Relaxed crystal structures

CsAg2Zn2AsTe2 (P-4m2), relaxed in r2SCAN+rVV10:
{"group": "P-4m2", "cell": {"a": 4.426, "c": 10.861}, "sites": [["Cs", "1a", 0, 0, 0], ["As", "1d", 0, 0, 0.5], ["Te", "2f", 0.5, 0.5, 0.2072], ["Zn", "2g", 0, 0.5, 0.3654], ["Ag", "2g", 0, 0.5, 0.6383]]}

NaAl3As2Te2 (P-4m2), relaxed in r2SCAN+rVV10:
{"group": "P-4m2", "cell": {"a": 4.112, "c": 13.14}, "sites": [["Na", "1a", 0, 0, 0], ["Al", "1d", 0, 0, 0.5], ["Al", "2f", 0.5, 0.5, 0.2897], ["As", "2g", 0, 0.5, 0.3949], ["Te", "2g", 0, 0.5, 0.8321]]}

LiAl3P2Te2 (P-4m2), relaxed in r2SCAN+rVV10:
{"group": "P-4m2", "cell": {"a": 4.019, "c": 12.095}, "sites": [["Li", "1a", 0, 0, 0], ["Al", "1d", 0, 0, 0.5], ["Al", "2f", 0.5, 0.5, 0.2827], ["P", "2g", 0, 0.5, 0.3914], ["Te", "2g", 0, 0.5, 0.8528]]}

AuAl3P2Te2 (P-4m2), relaxed in r2SCAN+rVV10:
{"group": "P-4m2", "cell": {"a": 4.054, "c": 12.044}, "sites": [["Au", "1a", 0, 0, 0], ["Al", "1d", 0, 0, 0.5], ["Al", "2f", 0.5, 0.5, 0.284], ["P", "2g", 0, 0.5, 0.392], ["Te", "2g", 0, 0.5, 0.8516]]}

AuAl3As2Te2 (P-4m2), relaxed in r2SCAN+rVV10:
{"group": "P-4m2", "cell": {"a": 4.139, "c": 12.172}, "sites": [["Au", "1a", 0, 0, 0], ["Al", "1d", 0, 0, 0.5], ["Al", "2f", 0.5, 0.5, 0.2748], ["As", "2g", 0, 0.5, 0.3872], ["Te", "2g", 0, 0.5, 0.8571]]}

AuIn3As2Te2 (P-4m2), relaxed in r2SCAN+rVV10:
{"group": "P-4m2", "cell": {"a": 4.396, "c": 12.596}, "sites": [["Au", "1a", 0, 0, 0], ["In", "1d", 0, 0, 0.5], ["In", "2f", 0.5, 0.5, 0.2645], ["As", "2g", 0, 0.5, 0.3818], ["Te", "2g", 0, 0.5, 0.8745]]}

AuInGa2As2Te2 (P-4m2), relaxed in r2SCAN:
{"group": "P-4m2", "cell": {"a": 4.243, "c": 12.362}, "sites": [["Au", "1a", 0, 0, 0], ["In", "1d", 0, 0, 0.5], ["Ga", "2f", 0.5, 0.5, 0.2655], ["As", "2g", 0, 0.5, 0.3729], ["Te", "2g", 0, 0.5, 0.864]]}

AuIn3As2Te2 (P-4m2), relaxed in r2SCAN:
{"group": "P-4m2", "cell": {"a": 4.419, "c": 12.661}, "sites": [["Au", "1a", 0, 0, 0], ["In", "1d", 0, 0, 0.5], ["In", "2f", 0.5, 0.5, 0.2646], ["As", "2g", 0, 0.5, 0.3819], ["Te", "2g", 0, 0.5, 0.8743]]}

AuGa3As2Te2 (P-4m2), relaxed in r2SCAN:
{"group": "P-4m2", "cell": {"a": 4.152, "c": 12.223}, "sites": [["Au", "1a", 0, 0, 0], ["Ga", "1d", 0, 0, 0.5], ["Ga", "2f", 0.5, 0.5, 0.2752], ["As", "2g", 0, 0.5, 0.3872], ["Te", "2g", 0, 0.5, 0.8578]]}

AuIn2AlAs2Te2 (P-4m2), relaxed in r2SCAN+rVV10:
{"group": "P-4m2", "cell": {"a": 4.3, "c": 12.482}, "sites": [["Au", "1a", 0, 0, 0], ["Al", "1d", 0, 0, 0.5], ["In", "2f", 0.5, 0.5, 0.2741], ["As", "2g", 0, 0.5, 0.3971], ["Te", "2g", 0, 0.5, 0.8689]]}

NaIn3P2Te2 (P-4m2), relaxed in r2SCAN:
{"group": "P-4m2", "cell": {"a": 4.314, "c": 13.497}, "sites": [["Na", "1a", 0, 0, 0], ["In", "1d", 0, 0, 0.5], ["In", "2f", 0.5, 0.5, 0.2889], ["P", "2g", 0, 0.5, 0.3946], ["Te", "2g", 0, 0.5, 0.841]]}

AuGa2AlAs2Te2 (P-4m2), relaxed in r2SCAN+rVV10:
{"group": "P-4m2", "cell": {"a": 4.138, "c": 12.149}, "sites": [["Au", "1a", 0, 0, 0], ["Al", "1d", 0, 0, 0.5], ["Ga", "2f", 0.5, 0.5, 0.275], ["As", "2g", 0, 0.5, 0.3877], ["Te", "2g", 0, 0.5, 0.8582]]}

NaGa2AlAs2Te2 (P-4m2), relaxed in r2SCAN+rVV10:
{"group": "P-4m2", "cell": {"a": 4.109, "c": 13.128}, "sites": [["Na", "1a", 0, 0, 0], ["Al", "1d", 0, 0, 0.5], ["Ga", "2f", 0.5, 0.5, 0.2902], ["As", "2g", 0, 0.5, 0.3955], ["Te", "2g", 0, 0.5, 0.832]]}
